Relaxed structures: P4/mmm TiAl(001) on P63mc ZnO(10-10)

11 cells of TiAl(001) on 5 of ZnO(10-10), with [120] along [1-21-3]; the film is strained by −0.5% and −2.4% in the plane and +1.7% along its normal. The learned potential PET-MAD placed the film on the substrate, for up to three pairs of terminations. DFT then relaxed up to 6 Å on each side of the interface, with the rest of the substrate held and the rest of the film rigid, and the same atoms of each slab alone.

The interface (33 Al, 80 O, 33 Ti and 80 Zn atoms), relaxed in r2SCAN+rVV10:
226
Lattice="3.232 5.2019 0 -12.9282 5.2019 0 0 0 46.08" pbc="T T F"
O -4.851 3.217 6.69
O -1.619 3.217 6.69
O 1.613 3.217 6.69
O -8.083 8.418 6.69
O -4.851 8.418 6.69
Zn -11.319 5.027 7.014
Zn -8.087 5.027 7.014
Zn -4.855 5.027 7.014
Zn -1.623 5.027 7.014
Zn 1.609 5.027 7.014
Zn -6.467 2.608 7.492
Zn -3.235 2.608 7.492
Zn -0.003 2.608 7.492
Zn -9.699 7.81 7.492
Zn -6.467 7.81 7.492
O -0.007 0.644 7.619
O -9.703 5.846 7.619
O -6.471 5.846 7.619
O -3.239 5.846 7.619
O -0.007 5.846 7.619
O -6.465 3.235 9.449
O -3.233 3.235 9.449
O -0.001 3.235 9.449
O -9.697 8.436 9.449
O -6.465 8.436 9.449
Zn -9.698 5.194 9.521
Zn -6.465 5.194 9.521
Zn -3.233 5.194 9.521
Zn -0.001 5.194 9.521
Zn -9.698 10.396 9.521
Zn -4.849 2.624 10.366
Zn -1.617 2.625 10.366
Zn 1.615 2.624 10.366
O -11.313 5.846 10.398
O -8.081 5.846 10.398
O -4.849 5.846 10.398
O -1.617 5.846 10.398
O 1.615 5.846 10.398
Zn -8.081 7.826 10.366
Zn -4.849 7.826 10.366
O -4.848 3.228 12.252
O -1.616 3.228 12.252
O 1.616 3.228 12.252
Zn -11.312 5.204 12.252
Zn -8.08 5.204 12.252
Zn -4.848 5.204 12.252
Zn -1.616 5.204 12.252
Zn 1.616 5.204 12.252
O -8.08 8.43 12.252
O -4.848 8.43 12.252
O 0 0.627 13.185
Zn -6.464 2.603 13.185
Zn -3.232 2.603 13.185
Zn 0 2.603 13.185
O -9.696 5.829 13.185
O -6.464 5.829 13.185
O -3.232 5.829 13.185
O 0 5.829 13.185
Zn -9.696 7.805 13.185
Zn -6.464 7.805 13.185
Zn 0 0.002 15.051
O -6.464 3.228 15.051
O -3.232 3.228 15.051
O 0 3.228 15.051
Zn -9.696 5.204 15.051
Zn -6.464 5.204 15.051
Zn -3.232 5.204 15.051
Zn 0 5.204 15.051
O -9.696 8.43 15.051
O -6.464 8.43 15.051
Zn -4.848 2.603 15.984
Zn -1.616 2.603 15.984
Zn 1.616 2.603 15.984
O -11.312 5.829 15.984
O -8.08 5.829 15.984
O -4.848 5.829 15.984
O -1.616 5.829 15.984
O 1.616 5.829 15.984
Zn -8.08 7.805 15.984
Zn -4.848 7.805 15.984
O -4.848 3.228 17.85
O -1.616 3.228 17.85
O 1.616 3.228 17.85
Zn -11.312 5.204 17.85
Zn -8.08 5.204 17.85
Zn -4.848 5.204 17.85
Zn -1.616 5.204 17.85
Zn 1.616 5.204 17.85
O -8.08 8.43 17.85
O -4.848 8.43 17.85
O 0 0.627 18.783
Zn -6.464 2.603 18.783
Zn -3.232 2.603 18.783
Zn 0 2.603 18.783
O -9.696 5.829 18.783
O -6.464 5.829 18.783
O -3.232 5.829 18.783
O 0 5.829 18.783
Zn -9.696 7.805 18.783
Zn -6.464 7.805 18.783
Zn 0 0.002 20.649
O -6.464 3.228 20.649
O -3.232 3.228 20.649
O 0 3.228 20.649
Zn -9.696 5.204 20.649
Zn -6.464 5.204 20.649
Zn -3.232 5.204 20.649
Zn 0 5.204 20.649
O -9.696 8.43 20.649
O -6.464 8.43 20.649
Zn -4.848 2.603 21.582
Zn -1.616 2.603 21.582
Zn 1.616 2.603 21.582
O -11.312 5.829 21.582
O -8.08 5.829 21.582
O -4.848 5.829 21.582
O -1.616 5.829 21.582
O 1.616 5.829 21.582
Zn -8.08 7.805 21.582
Zn -4.848 7.805 21.582
O -4.846 3.243 23.437
O -1.627 3.228 23.435
O 1.644 3.251 23.436
Zn -11.303 5.196 23.432
Zn -8.111 5.208 23.446
Zn -1.617 5.193 23.418
O -8.094 8.432 23.435
O -4.85 8.438 23.43
Zn -4.84 5.214 23.456
Zn 1.635 5.22 23.456
Zn 0.016 2.624 24.309
Zn -6.472 7.815 24.338
Zn -3.232 7.785 24.321
O 0.03 0.655 24.401
Zn -3.241 2.61 24.355
O -6.478 5.841 24.361
O -3.196 5.804 24.445
O -0.018 5.836 24.385
Zn -9.692 7.794 24.384
O -9.725 5.814 24.465
O -6.513 3.263 26.139
O -0.042 3.278 26.139
O -3.216 3.144 26.239
Zn -6.572 5.241 26.2
Zn -12.764 5.283 26.243
Zn -0.124 5.278 26.219
O -6.444 8.407 26.189
O -9.636 8.514 26.194
Zn -3.078 5.123 26.265
Zn -9.746 5.178 26.32
O -4.818 5.592 27.104
O 1.62 5.704 27.093
Zn -1.548 2.56 27.231
Zn 1.604 3.266 27.235
O -8.141 5.906 27.189
Zn -4.802 7.8 27.225
Zn -4.926 3.126 27.293
Zn -8.042 7.982 27.299
O -1.572 5.477 27.609
O -11.36 5.75 27.589
Ti -4.701 5.418 29.024
Ti 1.579 5.643 29.044
Ti -8.349 5.973 29.108
Ti 0.74 1.803 29.229
Ti -0.814 4.27 29.179
Ti -10.825 4.769 29.238
Ti -2.2 6.53 29.241
Ti -3.197 2.892 29.405
Ti -6.906 3.68 29.418
Ti -6.166 7.647 29.498
Ti -9.813 8.427 29.455
Al -1.204 2.34 31.239
Al 1.098 3.768 31.243
Al -0.318 6.102 31.243
Al -5.04 3.317 31.308
Al -8.862 4.282 31.329
Al -2.697 4.743 31.271
Al -12.714 5.204 31.273
Al -6.51 5.649 31.303
Al -10.331 6.562 31.299
Al -4.155 7.038 31.306
Al -8 8.002 31.358
Ti 0.66 1.866 33.337
Ti -3.125 2.82 33.288
Ti -6.936 3.767 33.324
Ti -0.768 4.243 33.341
Ti -2.249 6.581 33.34
Ti -6.079 7.54 33.321
Ti -9.911 8.496 33.299
Ti -10.778 4.728 33.368
Ti -4.592 5.184 33.404
Ti 1.558 5.657 33.372
Ti -8.435 6.12 33.408
Al -1.226 2.345 35.388
Al -5.046 3.291 35.388
Al 1.124 3.764 35.388
Al -8.866 4.237 35.388
Al -2.695 4.71 35.388
Al -12.685 5.182 35.388
Al -6.515 5.655 35.388
Al -0.345 6.128 35.388
Al -10.335 6.601 35.388
Al -4.164 7.074 35.388
Al -7.984 8.02 35.388
Ti 0.685 1.871 37.461
Ti -3.135 2.817 37.461
Ti -6.955 3.763 37.461
Ti -0.784 4.236 37.461
Ti -10.774 4.709 37.461
Ti -4.604 5.181 37.461
Ti 1.566 5.654 37.461
Ti -8.424 6.127 37.461
Ti -2.254 6.6 37.461
Ti -6.073 7.546 37.461
Ti -9.893 8.492 37.461
Al -1.227 2.344 39.425
Al -5.047 3.29 39.425
Al 1.124 3.763 39.425
Al -8.866 4.236 39.425
Al -2.696 4.709 39.425
Al -12.686 5.182 39.425
Al -6.516 5.655 39.425
Al -0.345 6.128 39.425
Al -10.335 6.6 39.425
Al -4.165 7.073 39.425
Al -7.985 8.019 39.425

The strained slab of P4/mmm TiAl(001) alone (33 Al and 33 Ti atoms), relaxed in r2SCAN+rVV10:
66
Lattice="3.232 5.2019 0 -12.9282 5.2019 0 0 0 24" pbc="T T F"
Ti 0.685 1.878 6.912
Ti -3.135 2.824 6.912
Ti -6.954 3.77 6.912
Ti -0.784 4.243 6.912
Ti -10.774 4.716 6.912
Ti -4.604 5.189 6.912
Ti 1.567 5.662 6.912
Ti -8.423 6.135 6.912
Ti -2.253 6.607 6.912
Ti -6.073 7.553 6.912
Ti -9.892 8.499 6.912
Al -1.225 2.351 8.889
Al -5.044 3.297 8.889
Al 1.126 3.77 8.889
Al -8.864 4.243 8.889
Al -2.694 4.716 8.889
Al -12.684 5.189 8.889
Al -6.514 5.662 8.889
Al -0.343 6.134 8.889
Al -10.333 6.607 8.889
Al -4.163 7.08 8.889
Al -7.983 8.026 8.889
Ti 0.685 1.878 10.975
Ti -3.135 2.824 10.975
Ti -6.954 3.77 10.975
Ti -0.784 4.243 10.975
Ti -10.774 4.716 10.975
Ti -4.604 5.189 10.975
Ti 1.567 5.662 10.975
Ti -8.423 6.135 10.975
Ti -2.253 6.607 10.975
Ti -6.073 7.553 10.975
Ti -9.892 8.499 10.975
Al -1.225 2.351 13.007
Al -5.045 3.297 13.007
Al 1.126 3.77 13.007
Al -8.864 4.243 13.007
Al -2.694 4.716 13.007
Al -12.684 5.189 13.007
Al -6.514 5.662 13.007
Al -0.343 6.135 13.007
Al -10.333 6.607 13.007
Al -4.163 7.08 13.007
Al -7.983 8.026 13.007
Ti 0.686 1.878 15.081
Ti -3.134 2.823 15.081
Ti -6.953 3.769 15.081
Ti -0.783 4.242 15.081
Ti -10.773 4.715 15.081
Ti -4.603 5.188 15.081
Ti 1.567 5.661 15.081
Ti -8.422 6.134 15.081
Ti -2.252 6.607 15.081
Ti -6.072 7.552 15.081
Ti -9.892 8.498 15.081
Al -1.226 2.351 17.044
Al -5.045 3.297 17.044
Al 1.125 3.769 17.044
Al -8.865 4.242 17.044
Al -2.695 4.715 17.044
Al -12.685 5.188 17.044
Al -6.514 5.661 17.044
Al -0.344 6.134 17.044
Al -10.334 6.607 17.044
Al -4.164 7.08 17.044
Al -7.983 8.025 17.044

The interface (33 Al, 80 O, 33 Ti and 80 Zn atoms), relaxed in r2SCAN+rVV10:
226
Lattice="3.232 5.2019 0 -12.9282 5.2019 0 0 0 46.08" pbc="T T F"
O -4.851 3.217 6.696
O -1.619 3.217 6.696
O 1.613 3.217 6.696
O -8.083 8.418 6.696
O -4.851 8.418 6.696
Zn -11.319 5.027 7.02
Zn -8.087 5.027 7.02
Zn -4.855 5.027 7.02
Zn -1.623 5.027 7.02
Zn 1.609 5.027 7.02
Zn -6.467 2.608 7.498
Zn -3.235 2.608 7.498
Zn -0.003 2.608 7.498
Zn -9.699 7.81 7.498
Zn -6.467 7.81 7.498
O -0.007 0.644 7.625
O -9.703 5.846 7.625
O -6.471 5.846 7.625
O -3.239 5.846 7.625
O -0.007 5.846 7.625
O -6.465 3.235 9.454
O -3.233 3.235 9.454
O -0.001 3.235 9.454
Zn -9.698 5.194 9.527
Zn -6.465 5.194 9.527
Zn -3.233 5.194 9.527
Zn -0.001 5.194 9.527
O -9.697 8.436 9.454
O -6.465 8.436 9.454
Zn -9.698 10.396 9.527
Zn -4.849 2.624 10.372
Zn -1.617 2.625 10.372
Zn 1.615 2.624 10.372
O -11.313 5.846 10.404
O -8.081 5.846 10.404
O -4.849 5.846 10.404
O -1.617 5.846 10.404
O 1.615 5.846 10.404
Zn -8.081 7.826 10.372
Zn -4.849 7.826 10.372
O -4.848 3.228 12.258
O -1.616 3.228 12.258
O 1.616 3.228 12.258
Zn -11.312 5.204 12.258
Zn -8.08 5.204 12.258
Zn -4.848 5.204 12.258
Zn -1.616 5.204 12.258
Zn 1.616 5.204 12.258
O -8.08 8.43 12.258
O -4.848 8.43 12.258
O 0 0.627 13.191
Zn -6.464 2.603 13.191
Zn -3.232 2.603 13.191
Zn 0 2.603 13.191
O -9.696 5.829 13.191
O -6.464 5.829 13.191
O -3.232 5.829 13.191
O 0 5.829 13.191
Zn -9.696 7.805 13.191
Zn -6.464 7.805 13.191
Zn 0 0.002 15.057
O -6.464 3.228 15.057
O -3.232 3.228 15.057
O 0 3.228 15.057
Zn -9.696 5.204 15.057
Zn -6.464 5.204 15.057
Zn -3.232 5.204 15.057
Zn 0 5.204 15.057
O -9.696 8.43 15.057
O -6.464 8.43 15.057
Zn -4.848 2.603 15.99
Zn -1.616 2.603 15.99
Zn 1.616 2.603 15.99
O -11.312 5.829 15.99
O -8.08 5.829 15.99
O -4.848 5.829 15.99
O -1.616 5.829 15.99
O 1.616 5.829 15.99
Zn -8.08 7.805 15.99
Zn -4.848 7.805 15.99
O -4.848 3.228 17.856
O -1.616 3.228 17.856
O 1.616 3.228 17.856
Zn -11.312 5.204 17.856
Zn -8.08 5.204 17.856
Zn -4.848 5.204 17.856
Zn -1.616 5.204 17.856
Zn 1.616 5.204 17.856
O -8.08 8.43 17.856
O -4.848 8.43 17.856
O 0 0.627 18.789
Zn -6.464 2.603 18.789
Zn -3.232 2.603 18.789
Zn 0 2.603 18.789
O -9.696 5.829 18.789
O -6.464 5.829 18.789
O -3.232 5.829 18.789
O 0 5.829 18.789
Zn -9.696 7.805 18.789
Zn -6.464 7.805 18.789
Zn 0 0.002 20.655
O -6.464 3.228 20.655
O -3.232 3.228 20.655
O 0 3.228 20.655
Zn -9.696 5.204 20.655
Zn -6.464 5.204 20.655
Zn -3.232 5.204 20.655
Zn 0 5.204 20.655
O -9.696 8.43 20.655
O -6.464 8.43 20.655
Zn -4.848 2.603 21.588
Zn -1.616 2.603 21.588
Zn 1.616 2.603 21.588
O -11.312 5.829 21.588
O -8.08 5.829 21.588
O -4.848 5.829 21.588
O -1.616 5.829 21.588
O 1.616 5.829 21.588
Zn -8.08 7.805 21.588
Zn -4.848 7.805 21.588
O -4.845 3.236 23.432
O -1.595 3.246 23.437
O 1.632 3.24 23.435
Zn -4.848 5.202 23.442
O -4.857 8.44 23.44
O -8.087 8.454 23.436
Zn -11.318 5.227 23.481
Zn -8.111 5.21 23.456
Zn -1.618 5.215 23.455
Zn 1.631 5.213 23.452
Zn -3.218 2.633 24.332
Zn 0.018 2.597 24.334
Zn -6.478 7.787 24.322
Zn -3.232 7.781 24.306
O -6.473 5.812 24.398
O -3.243 5.812 24.429
O 0.004 5.863 24.38
Zn -9.692 7.825 24.368
O -0.012 0.627 24.475
O -9.697 5.841 24.477
O -6.393 3.151 26.163
O -3.223 3.297 26.173
O 0.09 3.29 26.153
Zn -6.41 5.151 26.22
Zn 0.057 5.259 26.223
O -6.502 8.413 26.163
O -9.679 8.501 26.201
Zn -9.707 5.198 26.335
Zn -3.294 5.28 26.318
Zn -0.081 0.097 26.377
Zn -4.779 2.63 27.184
Zn -1.554 2.928 27.159
Zn -8.08 7.952 27.219
Zn -4.836 8.003 27.156
O -1.746 0.89 27.309
Zn 1.672 2.75 27.268
O -1.581 5.677 27.291
O -11.327 5.844 27.331
O -4.931 5.949 27.287
O -7.997 5.236 27.377
Al -2.109 1.214 29.126
Al -7.731 4.808 29.141
Al -1.492 5.24 29.097
Al -5.114 6.019 29.13
Al -11.391 5.636 29.172
Al -3.749 3.633 29.331
Al 0.098 2.885 29.364
Al 2.418 4.11 29.429
Al -9.042 7.14 29.44
Al -2.872 7.657 29.362
Al -6.765 8.404 29.379
Ti -3.296 5.622 31.134
Ti -0.348 0.893 31.19
Ti -4.179 1.824 31.247
Ti -1.84 3.237 31.194
Ti -5.68 4.264 31.24
Ti 0.474 4.74 31.234
Ti -9.522 5.17 31.178
Ti -4.795 8.005 31.162
Ti -7.114 6.54 31.266
Ti -10.974 7.509 31.361
Ti -8.608 8.962 31.366
Al -2.29 1.384 33.326
Al 0.041 2.805 33.334
Al -3.754 3.745 33.31
Al 2.398 4.231 33.348
Al -7.577 4.677 33.323
Al -1.42 5.16 33.318
Al -5.21 6.109 33.317
Al -9.04 7.037 33.348
Al -2.879 7.525 33.306
Al -6.676 8.465 33.333
Al -11.399 5.633 33.358
Ti -0.38 0.905 35.37
Ti -4.199 1.851 35.37
Ti -1.849 3.27 35.37
Ti -5.668 4.215 35.37
Ti 0.502 4.688 35.37
Ti -9.488 5.161 35.37
Ti -3.318 5.634 35.37
Ti -7.137 6.58 35.37
Ti -10.957 7.526 35.37
Ti -4.787 7.998 35.37
Ti -8.607 8.944 35.37
Al -2.29 1.38 37.414
Al 0.061 2.799 37.414
Al -3.759 3.744 37.414
Al 2.412 4.217 37.414
Al -7.578 4.69 37.414
Al -1.408 5.163 37.414
Al -11.398 5.636 37.414
Al -5.228 6.109 37.414
Al -9.047 7.055 37.414
Al -2.877 7.528 37.414
Al -6.697 8.473 37.414
Ti -0.383 0.902 39.374
Ti -4.203 1.848 39.374
Ti -1.852 3.267 39.374
Ti -5.672 4.213 39.374
Ti 0.499 4.686 39.374
Ti -9.491 5.159 39.374
Ti -3.321 5.631 39.374
Ti -7.141 6.577 39.374
Ti -10.96 7.523 39.374
Ti -4.79 7.996 39.374
Ti -8.61 8.942 39.374

The strained slab of P4/mmm TiAl(001) alone (33 Al and 33 Ti atoms), relaxed in r2SCAN+rVV10:
66
Lattice="3.232 5.2019 0 -12.9282 5.2019 0 0 0 24" pbc="T T F"
Al -2.289 1.373 6.978
Al 0.061 2.792 6.979
Al -3.759 3.737 6.979
Al 2.412 4.21 6.978
Al -7.578 4.683 6.978
Al -1.408 5.156 6.979
Al -11.398 5.629 6.978
Al -5.228 6.102 6.978
Al -9.047 7.048 6.978
Al -2.877 7.521 6.978
Al -6.697 8.466 6.978
Ti -0.379 0.9 8.906
Ti -4.199 1.846 8.906
Ti -1.848 3.265 8.906
Ti -5.669 4.21 8.906
Ti 0.502 4.683 8.906
Ti -9.488 5.156 8.906
Ti -3.318 5.629 8.906
Ti -7.138 6.575 8.906
Ti -10.957 7.521 8.906
Ti -4.787 7.994 8.906
Ti -8.607 8.939 8.906
Al -2.289 1.373 11.004
Al 0.061 2.792 11.004
Al -3.758 3.738 11.004
Al 2.412 4.21 11.004
Al -7.578 4.683 11.004
Al -1.408 5.156 11.004
Al -11.398 5.629 11.004
Al -5.228 6.102 11.004
Al -9.047 7.048 11.004
Al -2.877 7.521 11.004
Al -6.697 8.467 11.004
Ti -0.379 0.9 13.041
Ti -4.199 1.846 13.041
Ti -1.848 3.265 13.041
Ti -5.668 4.211 13.041
Ti 0.502 4.684 13.041
Ti -9.488 5.156 13.041
Ti -3.317 5.629 13.041
Ti -7.137 6.575 13.041
Ti -10.957 7.521 13.041
Ti -4.786 7.994 13.041
Ti -8.606 8.94 13.041
Al -2.289 1.375 15.085
Al 0.061 2.794 15.085
Al -3.758 3.74 15.085
Al 2.412 4.213 15.085
Al -7.578 4.686 15.085
Al -1.408 5.159 15.085
Al -11.398 5.631 15.085
Al -5.227 6.104 15.085
Al -9.047 7.05 15.085
Al -2.877 7.523 15.085
Al -6.696 8.469 15.085
Ti -0.382 0.898 17.045
Ti -4.202 1.844 17.045
Ti -1.852 3.262 17.045
Ti -5.671 4.208 17.045
Ti 0.499 4.681 17.045
Ti -9.491 5.154 17.045
Ti -3.321 5.627 17.045
Ti -7.14 6.573 17.045
Ti -10.96 7.518 17.045
Ti -4.79 7.991 17.045
Ti -8.609 8.937 17.045
